Relaxed structures from a DFT study of N on O's site in amorphous Ga-Zn oxide (Ga:Zn = 1:2)

They can include metastable forms and reference structures, such as a clean host or a free molecule. Learned potentials proposed many of the starting structures, and made any amorphous part.

A periodic cell (Ga24NO83Zn48, charge +1), relaxed in r2SCAN:
156
Lattice="12.5606 0 0 0 12.5606 0 0 0 12.5606" pbc="T T T"
Zn 10.975 9.203 0.006
O 4.544 5.895 0.171
Zn 8.054 7.335 0.29
Zn 3.921 10.013 0.326
Zn 1.371 4.145 0.436
O 2.069 10.743 0.391
Zn 5.243 0.163 0.477
O 12.004 3.746 0.733
Ga 6.036 4.906 0.72
O 0.239 0.322 1.032
O 9.623 8.22 1.001
Ga 8.062 11.569 0.978
O 3.618 1.002 1.151
Zn 2.968 6.519 1.321
Zn 1.016 9.408 1.295
Ga 11.308 11.829 1.373
O 6.82 0.281 1.503
O 3.896 8.206 1.509
Zn 2.207 12.268 1.634
Ga 3.666 2.763 1.718
O 6.973 6.23 1.658
Zn 12.527 2.09 1.799
O 7.257 10.116 1.766
O 9.577 12.153 1.815
O 5.518 3.546 1.853
Zn 5.788 7.844 1.921
O 11.76 10.105 1.857
Zn 11.101 4.804 1.985
O 1.708 3.05 2.103
O 4.218 10.849 2.126
Zn 10.35 7.543 2.575
O 2.228 5.821 2.901
Ga 5.852 10.606 2.875
O 1.335 8.683 3.015
Zn 3.223 9.272 3.039
O 9.51 4.503 3.067
O 11.648 6.286 3.201
Zn 8.094 9.167 3.245
Zn 6.823 0.846 3.324
Zn 7.959 5.736 3.305
N 11.549 1.64 3.399
O 11.575 0.091 3.582
O 3.758 3.281 3.617
Ga 2.154 4.143 3.563
O 5.999 8.85 3.625
O 2.179 12.298 3.576
Ga 5.557 3.676 3.74
Zn 12.28 9.54 3.656
Zn 9.859 2.666 3.823
Zn 0.927 6.926 3.791
O 8.787 7.469 3.779
Zn 9.602 12.094 3.825
O 8.639 1.21 4.216
O 5.856 11.836 4.255
O 6.482 5.101 4.437
O 8.55 10.637 4.4
O 6.063 2.123 4.535
Ga 0.661 12.271 4.542
Zn 3.8 11.766 4.569
Zn 10.506 5.439 4.712
Zn 12.425 2.568 4.902
O 11.006 9.018 4.921
O 3.449 9.814 4.865
O 1.111 4.007 4.995
O 0.648 10.546 5.34
O 10.849 3.64 5.355
Zn 5.041 8.817 5.396
Zn 9.285 8.287 5.564
O 4.564 6.981 5.695
O 1.286 7.207 5.694
Zn 7.186 11.113 5.667
O 0.645 1.014 5.817
Zn 7.927 1.482 5.915
Ga 5.997 5.95 6.034
Zn 2.012 9.206 6.048
Zn 5.034 1.736 6.16
Zn 0.886 5.364 6.236
O 10.013 6.549 6.201
Ga 11.691 9.998 6.299
O 3.965 12.53 6.425
O 5.814 10.09 6.739
O 10.979 11.638 6.713
Zn 3.024 6.913 6.794
Zn 2.303 1.187 6.918
O 3.521 2.624 6.929
O 7.254 7.047 6.872
O 8.774 9.506 7.006
O 8.114 12.346 7.013
O 8.637 4.252 7.131
O 6.691 2.035 7.205
Zn 10.568 3.772 7.256
O 5.511 4.63 7.275
Zn 11.896 0.689 7.355
Zn 11.397 7.055 7.544
Ga 9.387 11.161 7.543
Ga 8.69 6.059 7.612
O 12.194 5.216 7.716
O 2.926 8.643 7.659
Ga 4.777 11.36 7.652
O 2.459 5.253 7.775
O 11.887 8.922 7.777
Zn 7.124 8.958 7.819
Ga 7.055 3.736 7.988
Ga 3.872 4.029 8.015
O 10.727 2.046 8.079
O 1.028 0.821 8.349
Zn 7.399 0.869 8.765
O 9.931 6.704 8.807
O 6.049 12.038 8.899
Ga 0.991 5.281 9.02
O 7.424 5.407 9.118
O 3.587 11.343 9.132
O 10.121 10.887 9.241
Zn 2.972 7.989 9.425
Ga 11.535 9.659 9.448
Zn 1.773 11.915 9.367
Zn 6.254 6.831 9.494
O 7.28 2.813 9.591
O 6.633 8.693 9.608
Ga 10.129 2.01 9.835
Zn 0.793 2.094 9.79
O 4.081 3.684 9.793
O 1.215 6.964 9.756
O 0.515 10.546 9.952
O 8.932 0.65 10.078
O 4.413 6.638 10.094
O 0.822 3.944 10.246
Ga 4.873 12.028 10.306
O 9.774 3.709 10.478
Zn 5.646 2.824 10.639
Ga 10.135 6.848 10.601
Ga 8.102 4.494 10.657
O 10.695 8.622 10.711
Ga 9.57 11.663 10.83
O 1.731 0.65 10.921
O 11.664 1.766 10.853
O 4.903 1.1 11.193
Zn 3.546 4.933 11.181
Zn 6.742 9.744 11.222
Zn 11.544 3.946 11.336
O 3.315 8.761 11.274
Zn 1.593 9.759 11.29
O 11.554 5.949 11.394
O 8.658 6.172 11.454
Ga 0.577 6.857 11.502
Zn 12.541 0.163 11.623
Ga 4.65 7.522 11.739
Zn 3.075 1.639 11.752
O 6.678 4.103 11.798
O 5.248 11.04 11.822
O 8.182 10.96 11.796
O 11.026 11.423 12.001
O 1.895 5.882 12.34
O 0.36 8.489 12.297
O 6.247 8.201 12.408
O 3.198 3.411 12.516

A periodic cell (Ga24NO83Zn48, charge +1), relaxed in HSE06:
156
Lattice="12.5606 0 0 0 12.5606 0 0 0 12.5606" pbc="T T T"
O 4.551 5.893 0.174
Zn 8.058 7.318 0.287
Zn 3.911 10.023 0.317
O 2.056 10.734 0.403
Zn 5.256 0.181 0.459
Zn 1.37 4.146 0.457
O 12.001 3.748 0.741
Ga 6.037 4.9 0.721
O 0.22 0.311 1.043
O 9.631 8.193 0.996
Ga 8.057 11.578 0.977
O 3.622 1.002 1.147
Zn 2.972 6.514 1.319
Zn 0.988 9.401 1.294
Ga 11.297 11.807 1.345
O 6.822 0.29 1.498
O 3.899 8.201 1.49
Zn 2.216 12.263 1.643
Ga 3.664 2.761 1.716
O 6.969 6.226 1.654
Zn 12.515 2.084 1.802
O 7.255 10.132 1.77
O 9.581 12.154 1.802
O 5.52 3.545 1.852
Zn 5.787 7.847 1.91
O 11.746 10.1 1.867
Zn 11.085 4.82 1.975
O 1.706 3.035 2.106
O 4.213 10.843 2.122
Zn 10.337 7.566 2.603
O 2.21 5.805 2.879
Ga 5.845 10.613 2.867
O 1.339 8.683 3.011
Zn 3.223 9.273 3.028
O 9.502 4.508 3.062
O 11.639 6.291 3.195
Zn 6.817 0.851 3.327
Zn 7.95 5.741 3.304
Zn 8.074 9.186 3.264
N 11.549 1.626 3.41
O 11.574 0.124 3.61
O 3.758 3.3 3.597
Ga 2.148 4.137 3.552
O 5.99 8.86 3.612
O 2.171 12.294 3.585
Ga 5.555 3.677 3.734
Zn 12.308 9.57 3.668
Zn 9.862 2.669 3.817
Zn 0.925 6.922 3.777
O 8.77 7.483 3.783
Zn 9.598 12.113 3.809
O 8.63 1.222 4.213
O 5.855 11.834 4.246
O 6.475 5.097 4.439
O 8.555 10.654 4.399
O 6.044 2.128 4.529
Zn 3.797 11.759 4.578
Ga 0.658 12.289 4.551
Zn 10.507 5.435 4.705
Zn 12.422 2.577 4.904
O 11.016 9.025 4.913
O 3.446 9.808 4.86
O 1.107 4.015 4.979
O 0.64 10.559 5.341
O 10.842 3.64 5.355
Zn 5.039 8.821 5.39
Zn 9.302 8.283 5.568
O 4.583 6.982 5.7
O 1.305 7.196 5.678
Zn 7.189 11.114 5.666
O 0.648 1.026 5.822
Zn 7.942 1.476 5.925
Ga 6.003 5.942 6.039
Zn 2.013 9.196 6.042
Zn 5.038 1.748 6.169
Zn 0.919 5.355 6.243
O 10.009 6.543 6.2
Ga 11.686 10 6.296
O 3.971 12.534 6.426
O 5.81 10.098 6.738
O 10.984 11.632 6.733
Zn 3.034 6.914 6.783
Zn 2.309 1.192 6.924
O 3.526 2.629 6.946
O 7.252 7.035 6.884
O 8.771 9.514 6.997
O 8.123 12.344 7.016
O 8.638 4.253 7.143
O 6.702 2.042 7.202
Zn 10.566 3.769 7.253
O 5.517 4.627 7.281
Zn 11.903 0.689 7.361
Zn 11.39 7.05 7.544
Ga 9.39 11.157 7.546
Ga 8.688 6.055 7.614
O 12.211 5.226 7.708
O 2.921 8.632 7.659
Ga 4.779 11.37 7.651
O 2.469 5.253 7.779
O 11.874 8.925 7.77
Zn 7.122 8.959 7.811
Ga 7.059 3.736 7.995
Ga 3.88 4.033 8.024
O 10.741 2.053 8.091
O 1.036 0.816 8.35
Zn 7.399 0.87 8.764
O 9.933 6.683 8.805
O 6.043 12.046 8.896
Ga 0.994 5.28 9.014
O 7.424 5.399 9.128
O 3.589 11.361 9.124
O 10.113 10.873 9.245
Zn 2.982 7.977 9.427
Ga 11.536 9.658 9.441
Zn 1.766 11.913 9.378
Zn 6.266 6.835 9.511
O 7.277 2.809 9.59
O 6.659 8.694 9.607
Ga 10.129 2.01 9.838
Zn 0.784 2.089 9.789
O 4.088 3.697 9.798
O 1.225 6.95 9.764
O 0.523 10.524 9.944
O 8.944 0.644 10.068
O 4.426 6.647 10.111
O 0.815 3.943 10.229
Ga 4.871 12.032 10.299
O 9.766 3.696 10.496
Zn 5.65 2.83 10.642
Ga 10.14 6.838 10.594
Ga 8.104 4.49 10.662
O 10.703 8.608 10.694
Ga 9.566 11.658 10.827
O 1.726 0.658 10.926
O 11.659 1.768 10.854
O 4.902 1.101 11.184
Zn 3.545 4.936 11.192
Zn 6.741 9.746 11.223
Zn 11.542 3.941 11.341
O 3.315 8.763 11.274
Zn 1.58 9.745 11.304
O 11.556 5.945 11.389
O 8.666 6.168 11.447
Ga 0.579 6.842 11.499
Zn 12.537 0.185 11.639
Zn 3.081 1.638 11.754
O 6.691 4.097 11.809
Ga 4.642 7.526 11.755
O 5.242 11.048 11.812
O 8.181 10.973 11.798
O 11.024 11.419 11.989
O 1.894 5.876 12.342
O 0.355 8.469 12.299
O 6.248 8.199 12.403
O 3.193 3.409 12.525
Zn 10.969 9.168 12.555

A periodic cell (Ga24NO83Zn48, net moment 1 μB), relaxed in r2SCAN:
156
Lattice="12.5606 0 0 0 12.5606 0 0 0 12.5606" pbc="T T T"
Zn 7.95 7.312 0.243
O 4.508 5.9 0.254
Zn 1.375 4.164 0.412
Zn 3.907 10.033 0.359
Zn 5.288 0.213 0.463
O 2.048 10.727 0.464
O 12.028 3.815 0.604
Ga 6.012 4.885 0.728
O 0.274 0.336 1.038
O 9.475 8.237 0.997
Ga 8.112 11.666 0.989
O 3.625 0.997 1.143
Zn 0.997 9.293 1.281
O 6.896 0.424 1.439
Zn 2.903 6.46 1.445
Ga 11.367 11.79 1.387
Zn 0.006 2.115 1.644
O 3.785 8.179 1.599
O 11.66 9.964 1.596
Ga 3.647 2.759 1.733
O 6.927 6.223 1.661
O 7.279 10.211 1.744
Zn 2.238 12.253 1.7
O 5.526 3.515 1.852
O 9.642 12.167 1.869
Zn 5.671 7.761 1.964
O 1.714 3.077 2.132
Zn 11.091 4.536 2.097
O 4.235 10.816 2.165
Zn 10.345 7.331 2.351
Ga 5.867 10.497 2.889
N 11.302 2.44 3.022
O 2.128 5.802 3.046
Zn 8.225 9.11 2.99
O 9.347 4.558 3.14
O 11.607 6.183 3.114
O 1.191 8.798 3.108
Zn 3.103 9.308 3.098
Zn 6.85 0.788 3.316
Zn 7.848 5.855 3.37
Zn 9.475 2.674 3.535
Zn 11.996 9.747 3.496
O 3.781 3.267 3.622
O 6.069 8.762 3.606
O 11.776 11.765 3.588
O 2.26 12.317 3.649
Ga 5.578 3.647 3.744
Ga 2.148 4.099 3.672
O 8.893 7.473 3.72
Zn 0.791 7.013 3.86
Zn 9.783 11.942 3.889
O 8.732 1.082 4.224
O 6.03 11.759 4.215
O 8.732 10.402 4.394
O 6.146 2.106 4.528
O 6.406 5.124 4.457
Zn 3.93 11.805 4.566
Ga 0.726 12.168 4.606
Zn 12.211 2.629 4.67
Zn 10.358 5.577 4.687
O 3.573 9.851 4.87
O 11.308 9 5.049
O 1.346 3.586 5.208
Zn 9.428 8.526 5.441
Zn 5.086 8.73 5.394
O 11.235 4.077 5.547
O 0.355 1.101 5.623
Zn 7.308 10.951 5.628
O 4.415 6.942 5.655
O 0.955 6.824 5.758
Zn 7.976 1.393 5.918
O 0.977 10.817 5.912
Zn 0.4 5.03 6.107
Ga 5.864 5.955 6.061
Zn 5.086 1.711 6.206
O 9.949 6.715 6.176
O 4.261 12.499 6.348
Zn 2.404 9.694 6.408
Ga 11.945 10.03 6.403
Zn 1.9 1.913 6.562
Zn 2.712 6.853 6.597
O 5.872 10.02 6.737
O 11.003 11.607 6.702
O 7.114 7.062 6.895
O 3.575 2.589 6.991
O 8.765 9.509 7.026
O 8.127 12.282 6.975
O 8.651 4.345 7.075
O 6.78 2.047 7.2
Zn 11.826 0.718 7.306
O 5.511 4.594 7.279
Zn 10.556 3.866 7.355
Ga 8.657 6.175 7.534
Zn 11.418 7.09 7.495
Ga 9.43 11.135 7.545
Ga 4.948 11.4 7.629
O 2.998 8.495 7.656
O 2.486 5.232 7.81
O 12.112 5.226 7.896
Zn 7.139 8.935 7.865
O 11.941 8.939 7.878
O 10.588 2.049 7.999
Ga 7.101 3.774 7.958
Ga 3.877 4.041 8.047
O 1.014 1.049 8.179
Zn 7.432 0.895 8.768
O 9.875 6.822 8.753
Ga 1.04 5.307 8.996
O 3.622 11.404 9.042
O 6.138 12.014 8.961
O 7.424 5.435 9.097
Zn 1.816 12.104 9.156
O 10.159 10.964 9.253
Zn 3.029 7.935 9.443
Zn 6.266 6.848 9.536
Ga 11.585 9.752 9.494
O 7.299 2.862 9.578
Zn 0.811 2.178 9.74
O 6.67 8.704 9.675
Ga 10.132 2.04 9.801
O 4.093 3.69 9.828
O 1.296 6.974 9.76
O 0.566 10.71 9.925
O 8.915 0.707 10.099
O 4.439 6.626 10.172
O 0.887 4.004 10.289
Ga 4.866 12.04 10.293
O 9.79 3.755 10.424
Ga 10.117 6.915 10.535
Zn 5.67 2.846 10.626
Ga 8.108 4.526 10.625
O 10.656 8.703 10.702
O 1.75 0.702 10.828
O 11.69 1.79 10.763
Ga 9.573 11.724 10.836
O 4.918 1.119 11.175
Zn 3.534 4.943 11.203
Zn 11.562 4.042 11.254
O 11.553 6.037 11.305
O 3.332 8.809 11.287
Zn 6.734 9.784 11.278
Zn 1.619 9.867 11.269
O 8.659 6.208 11.419
Ga 0.609 6.878 11.471
Zn 0.009 0.179 11.556
Zn 3.085 1.657 11.723
O 6.689 4.138 11.792
Ga 4.596 7.528 11.808
O 8.197 11.009 11.816
O 5.223 11.076 11.835
O 11.033 11.556 11.98
O 0.404 8.53 12.195
O 1.898 5.925 12.384
O 3.194 3.413 12.531
O 6.176 8.243 12.477
Zn 10.906 9.168 12.534

A periodic cell (Ga24NO83Zn48, net moment 1 μB), relaxed in HSE06:
156
Lattice="12.5606 0 0 0 12.5606 0 0 0 12.5606" pbc="T T T"
O 4.517 5.901 0.24
Zn 7.952 7.303 0.236
Zn 3.901 10.036 0.345
Zn 5.3 0.226 0.446
Zn 1.373 4.172 0.451
O 2.044 10.727 0.462
O 12.024 3.813 0.617
Ga 6.011 4.882 0.724
O 0.256 0.33 1.049
O 9.487 8.209 0.97
Ga 8.11 11.662 0.992
O 3.632 0.998 1.141
Zn 0.982 9.308 1.275
O 6.896 0.417 1.441
Zn 2.915 6.461 1.431
Ga 11.356 11.775 1.366
Zn 12.555 2.114 1.648
O 3.789 8.176 1.59
O 11.649 9.96 1.598
Ga 3.645 2.756 1.731
O 6.92 6.223 1.654
Zn 2.246 12.253 1.704
O 7.279 10.214 1.753
O 5.526 3.52 1.851
Zn 5.674 7.772 1.945
O 9.642 12.164 1.861
O 1.71 3.057 2.141
Zn 11.073 4.574 2.073
O 4.229 10.81 2.154
Zn 10.319 7.36 2.377
Ga 5.857 10.511 2.877
N 11.299 2.419 3.045
O 2.113 5.775 3.006
O 9.344 4.564 3.126
O 11.595 6.198 3.105
O 1.197 8.797 3.095
Zn 8.176 9.126 3.051
Zn 3.107 9.311 3.087
Zn 6.847 0.788 3.322
Zn 7.839 5.852 3.359
Zn 9.464 2.681 3.51
Zn 12.031 9.765 3.506
O 3.782 3.28 3.603
O 6.061 8.777 3.594
O 11.778 11.763 3.603
Ga 5.575 3.648 3.737
Ga 2.147 4.09 3.668
O 8.871 7.479 3.728
O 2.255 12.307 3.655
Zn 0.802 7.003 3.829
Zn 9.784 11.951 3.877
O 8.725 1.094 4.219
O 6.021 11.759 4.208
O 8.725 10.425 4.41
O 6.134 2.113 4.52
O 6.404 5.117 4.459
Zn 3.925 11.799 4.578
Ga 0.725 12.169 4.612
Zn 12.219 2.634 4.696
Zn 10.368 5.581 4.682
O 3.572 9.846 4.865
O 11.301 9.014 5.045
O 1.355 3.59 5.206
Zn 5.084 8.733 5.392
O 11.243 4.088 5.548
Zn 9.436 8.525 5.454
O 0.367 1.096 5.631
Zn 7.3 10.968 5.636
O 0.993 6.812 5.72
O 4.436 6.94 5.655
Zn 7.994 1.389 5.926
O 0.966 10.804 5.903
Zn 0.412 5.039 6.102
Ga 5.871 5.944 6.064
Zn 5.095 1.721 6.212
O 9.94 6.71 6.178
Zn 2.392 9.675 6.389
Ga 11.935 10.032 6.403
O 4.271 12.505 6.35
Zn 1.911 1.906 6.579
Zn 2.729 6.84 6.593
O 5.867 10.03 6.74
O 11.008 11.605 6.731
O 7.11 7.049 6.913
O 3.582 2.595 7.002
O 8.766 9.513 7.032
O 8.138 12.282 6.98
O 8.654 4.345 7.084
O 6.794 2.054 7.195
Zn 11.835 0.722 7.313
O 5.518 4.593 7.287
Zn 10.563 3.876 7.352
Ga 8.654 6.168 7.538
Zn 11.397 7.092 7.509
O 2.99 8.487 7.648
Ga 9.432 11.131 7.554
Ga 4.947 11.411 7.632
O 2.496 5.23 7.817
O 12.125 5.243 7.886
Zn 7.135 8.943 7.861
O 11.928 8.94 7.873
O 10.607 2.063 8.01
Ga 7.106 3.773 7.965
Ga 3.884 4.043 8.056
O 1.021 1.048 8.186
Zn 7.431 0.899 8.77
O 9.867 6.802 8.76
Ga 1.043 5.311 8.989
O 3.626 11.421 9.039
O 6.133 12.024 8.959
O 7.424 5.421 9.106
Zn 1.809 12.102 9.178
O 10.147 10.947 9.262
Zn 3.033 7.922 9.433
Zn 6.273 6.847 9.527
Ga 11.583 9.749 9.49
O 7.296 2.854 9.577
Zn 0.807 2.176 9.746
O 6.683 8.701 9.672
Ga 10.133 2.044 9.805
O 4.098 3.699 9.835
O 1.301 6.967 9.765
O 0.573 10.685 9.916
O 8.931 0.703 10.088
O 4.449 6.632 10.168
O 0.881 4.008 10.269
Ga 4.866 12.046 10.287
O 9.783 3.745 10.44
Ga 10.119 6.906 10.537
Zn 5.673 2.853 10.63
Ga 8.11 4.522 10.632
O 10.672 8.687 10.693
O 1.743 0.712 10.838
O 11.686 1.805 10.77
Ga 9.571 11.722 10.836
O 4.916 1.12 11.169
Zn 3.521 4.942 11.21
Zn 11.565 4.035 11.259
O 11.556 6.031 11.304
O 3.335 8.805 11.283
Zn 1.61 9.848 11.276
Zn 6.734 9.788 11.272
O 8.663 6.2 11.414
Ga 0.61 6.864 11.468
Zn 0.001 0.212 11.58
Zn 3.092 1.657 11.728
O 6.703 4.127 11.805
Ga 4.599 7.528 11.797
O 8.196 11.021 11.818
O 5.221 11.082 11.823
O 11.031 11.566 11.972
O 0.404 8.509 12.202
O 1.897 5.915 12.381
O 3.184 3.412 12.544
O 6.176 8.241 12.466
Zn 10.912 9.136 12.532

A periodic cell (Ga24NO83Zn48, charge -1), relaxed in r2SCAN:
156
Lattice="12.5606 0 0 0 12.5606 0 0 0 12.5606" pbc="T T T"
Zn 1.425 4.106 0.331
O 4.514 5.899 0.276
Zn 7.948 7.312 0.255
Zn 3.909 10.073 0.351
Zn 5.305 0.233 0.454
O 12.123 3.808 0.516
O 2.047 10.73 0.47
Ga 6.021 4.892 0.75
O 0.294 0.314 1.001
O 9.461 8.243 1.04
Ga 8.115 11.701 0.976
O 3.638 0.992 1.132
Zn 1.002 9.291 1.29
O 6.907 0.463 1.429
Ga 11.38 11.794 1.377
Zn 2.894 6.432 1.475
Zn 12.515 2.087 1.615
O 3.783 8.165 1.577
O 11.666 9.967 1.597
Ga 3.655 2.752 1.743
O 6.919 6.247 1.67
O 7.272 10.244 1.719
Zn 2.216 12.281 1.687
O 9.653 12.173 1.846
O 5.525 3.527 1.874
Zn 5.671 7.773 1.982
O 1.754 3.062 2.114
O 4.245 10.811 2.161
Zn 11.412 4.475 2.277
Zn 10.291 7.25 2.383
Zn 8.313 9.176 2.908
Ga 5.881 10.508 2.891
N 11.346 2.664 2.962
O 2.13 5.793 3.085
O 11.623 6.212 3.141
O 1.205 8.799 3.116
Zn 3.114 9.321 3.086
Zn 6.883 0.819 3.315
O 9.195 4.606 3.33
Zn 7.784 5.905 3.429
Zn 9.53 2.708 3.466
Zn 12 9.75 3.498
O 3.784 3.235 3.649
O 6.045 8.783 3.608
O 11.791 11.765 3.574
O 2.265 12.333 3.636
Ga 2.141 4.066 3.669
O 8.845 7.539 3.725
Ga 5.568 3.663 3.766
Zn 0.783 7.018 3.885
Zn 9.807 12.01 3.873
O 8.742 1.116 4.2
O 6.036 11.788 4.199
O 8.752 10.456 4.349
O 6.166 2.129 4.544
O 6.292 5.189 4.468
Zn 3.937 11.832 4.549
Zn 12.183 2.666 4.638
Ga 0.727 12.202 4.593
Zn 10.27 5.479 4.733
O 3.568 9.882 4.865
O 11.312 9.025 5.063
O 1.374 3.608 5.242
Zn 9.426 8.538 5.413
Zn 5.087 8.767 5.388
O 0.353 1.131 5.603
O 11.271 4.09 5.635
Zn 7.335 10.976 5.602
O 4.391 7.004 5.713
O 0.933 6.861 5.794
Zn 7.986 1.447 5.891
O 0.981 10.85 5.909
Zn 0.398 5.051 6.119
Ga 5.827 5.994 6.092
Zn 5.097 1.738 6.213
O 9.947 6.732 6.167
O 4.279 12.522 6.332
Zn 2.412 9.734 6.407
Ga 11.951 10.063 6.406
Zn 1.891 1.978 6.531
Zn 2.685 6.898 6.632
O 5.887 10.05 6.725
O 11.011 11.639 6.703
O 7.108 7.087 6.899
O 3.584 2.59 7.024
O 8.757 9.55 6.985
O 8.134 12.321 6.955
O 8.66 4.379 7.1
O 6.799 2.084 7.202
Zn 11.835 0.764 7.283
O 5.511 4.621 7.3
Zn 10.567 3.895 7.413
Ga 8.661 6.212 7.528
Zn 11.427 7.122 7.465
Ga 9.431 11.168 7.527
Ga 4.964 11.427 7.613
O 2.973 8.548 7.684
O 2.498 5.258 7.82
O 12.115 5.278 7.931
Zn 7.148 8.958 7.851
O 11.944 8.974 7.886
O 10.569 2.056 7.996
Ga 7.106 3.809 7.972
Ga 3.878 4.058 8.058
O 1.025 1.077 8.16
Zn 7.449 0.921 8.749
O 9.865 6.892 8.74
O 6.151 12.041 8.946
Ga 1.05 5.335 9.008
O 3.636 11.43 9.027
O 7.427 5.466 9.117
Zn 1.83 12.134 9.134
O 10.142 10.978 9.241
Zn 3.054 7.966 9.461
Ga 11.578 9.782 9.501
O 7.312 2.891 9.588
Zn 6.283 6.884 9.581
Zn 0.814 2.188 9.736
O 6.692 8.739 9.667
Ga 10.141 2.041 9.803
O 4.117 3.722 9.836
O 1.332 6.996 9.776
O 0.559 10.751 9.94
O 8.905 0.724 10.106
O 4.455 6.666 10.21
O 0.905 4.012 10.276
Ga 4.88 12.065 10.278
O 9.809 3.768 10.409
Ga 10.124 6.95 10.519
Zn 5.685 2.875 10.64
Ga 8.126 4.545 10.632
O 11.7 1.736 10.723
O 10.648 8.74 10.717
O 1.775 0.71 10.813
Ga 9.572 11.737 10.831
O 4.942 1.138 11.165
Zn 3.559 4.973 11.208
Zn 11.561 4.081 11.259
O 11.569 6.074 11.258
O 3.336 8.845 11.296
Zn 6.734 9.796 11.284
Zn 1.609 9.88 11.276
O 8.677 6.234 11.419
Zn 0.026 0.146 11.524
Ga 0.632 6.881 11.481
Zn 3.103 1.662 11.717
O 6.715 4.154 11.814
O 8.19 11.033 11.807
O 5.229 11.1 11.822
Ga 4.569 7.549 11.869
O 11.028 11.544 11.97
O 0.408 8.534 12.201
O 1.928 5.928 12.382
O 3.258 3.411 12.517
O 6.18 8.258 12.476
Zn 10.899 9.16 12.558

A periodic cell (Ga24NO83Zn48, charge -1), relaxed in HSE06:
156
Lattice="12.5606 0 0 0 12.5606 0 0 0 12.5606" pbc="T T T"
Zn 10.908 9.09 0.013
O 4.523 5.902 0.263
Zn 7.947 7.298 0.255
Zn 3.904 10.071 0.338
Zn 5.31 0.237 0.441
Zn 1.427 4.111 0.356
O 12.127 3.809 0.522
O 2.045 10.731 0.468
Ga 6.018 4.889 0.748
O 0.281 0.317 1.018
O 9.471 8.201 1.034
Ga 8.113 11.7 0.975
O 3.641 0.992 1.131
Zn 0.987 9.31 1.286
Ga 11.366 11.786 1.34
O 6.905 0.456 1.428
Zn 2.904 6.435 1.462
Zn 12.512 2.091 1.636
O 3.784 8.164 1.574
O 11.654 9.973 1.587
Ga 3.654 2.749 1.74
O 6.908 6.244 1.668
O 7.277 10.247 1.724
Zn 2.219 12.282 1.693
O 9.654 12.176 1.832
O 5.522 3.531 1.874
Zn 5.671 7.783 1.965
O 1.756 3.051 2.119
O 4.245 10.806 2.149
Zn 11.411 4.475 2.271
Zn 10.257 7.229 2.413
Ga 5.876 10.52 2.878
N 11.344 2.673 2.977
Zn 8.276 9.186 2.958
O 2.125 5.774 3.055
O 11.619 6.206 3.143
O 1.204 8.803 3.105
Zn 3.113 9.325 3.078
Zn 6.881 0.817 3.318
O 9.188 4.621 3.328
Zn 9.524 2.719 3.445
Zn 7.766 5.901 3.429
Zn 12.017 9.767 3.499
O 3.784 3.242 3.634
O 6.048 8.797 3.595
O 11.792 11.762 3.589
O 2.259 12.32 3.643
Ga 2.142 4.061 3.665
O 8.822 7.541 3.74
Ga 5.563 3.66 3.762
Zn 0.792 7.01 3.859
Zn 9.809 12.022 3.855
O 8.736 1.129 4.193
O 6.029 11.786 4.19
O 8.746 10.48 4.355
O 6.155 2.131 4.537
O 6.286 5.176 4.476
Zn 3.935 11.826 4.558
Ga 0.724 12.199 4.601
Zn 12.185 2.673 4.651
Zn 10.276 5.474 4.736
O 3.569 9.875 4.859
O 11.306 9.039 5.058
O 1.38 3.61 5.236
Zn 9.435 8.533 5.424
Zn 5.09 8.771 5.38
O 0.358 1.129 5.604
O 11.28 4.099 5.644
Zn 7.332 10.987 5.607
O 4.413 7.004 5.711
O 0.971 6.849 5.759
Zn 7.997 1.443 5.894
O 0.971 10.84 5.907
Zn 0.408 5.06 6.115
Ga 5.832 5.983 6.098
Zn 5.102 1.746 6.22
O 9.937 6.726 6.174
O 4.289 12.526 6.333
Zn 2.402 9.716 6.389
Ga 11.943 10.062 6.407
Zn 1.895 1.98 6.538
Zn 2.704 6.888 6.626
O 5.881 10.059 6.726
O 11.018 11.635 6.734
O 7.103 7.075 6.918
O 3.588 2.599 7.029
O 8.753 9.556 6.984
O 8.146 12.322 6.958
O 8.661 4.379 7.114
O 6.809 2.09 7.196
Zn 11.844 0.767 7.286
O 5.517 4.618 7.308
Zn 10.573 3.904 7.415
Ga 8.655 6.205 7.534
Zn 11.403 7.122 7.484
Ga 9.433 11.163 7.533
Ga 4.963 11.437 7.615
O 2.968 8.541 7.676
O 2.51 5.258 7.826
Zn 7.143 8.964 7.845
O 12.128 5.295 7.925
O 11.924 8.973 7.883
O 10.589 2.069 8.008
Ga 7.11 3.806 7.98
Ga 3.885 4.058 8.065
O 1.032 1.077 8.162
Zn 7.448 0.924 8.748
O 9.853 6.877 8.749
O 6.147 12.049 8.943
Ga 1.058 5.345 9
O 3.638 11.449 9.023
O 7.423 5.453 9.127
O 10.126 10.955 9.249
Zn 1.817 12.128 9.155
Zn 3.058 7.959 9.453
Ga 11.574 9.777 9.501
O 7.306 2.882 9.586
Zn 6.288 6.885 9.573
Zn 0.819 2.197 9.728
O 6.702 8.738 9.663
Ga 10.137 2.053 9.804
O 4.124 3.727 9.84
O 1.336 6.994 9.782
O 0.57 10.715 9.923
O 8.923 0.722 10.089
O 4.462 6.67 10.204
O 0.917 4.022 10.256
Ga 4.881 12.068 10.272
O 9.797 3.766 10.422
Ga 10.125 6.94 10.522
Zn 5.688 2.878 10.645
Ga 8.123 4.544 10.639
O 11.7 1.791 10.727
O 10.663 8.724 10.719
O 1.765 0.727 10.819
Ga 9.57 11.738 10.827
O 4.94 1.135 11.16
Zn 3.549 4.972 11.209
O 11.573 6.064 11.25
Zn 11.568 4.066 11.26
O 3.336 8.838 11.297
Zn 6.737 9.799 11.278
Zn 1.594 9.861 11.286
O 8.678 6.229 11.415
Ga 0.633 6.864 11.478
Zn 0.014 0.218 11.552
Zn 3.112 1.66 11.719
O 6.725 4.145 11.827
O 8.192 11.043 11.808
O 5.226 11.103 11.809
Ga 4.575 7.548 11.855
O 11.033 11.594 11.952
O 0.408 8.505 12.216
O 1.93 5.92 12.377
O 3.254 3.409 12.526
O 6.179 8.256 12.468
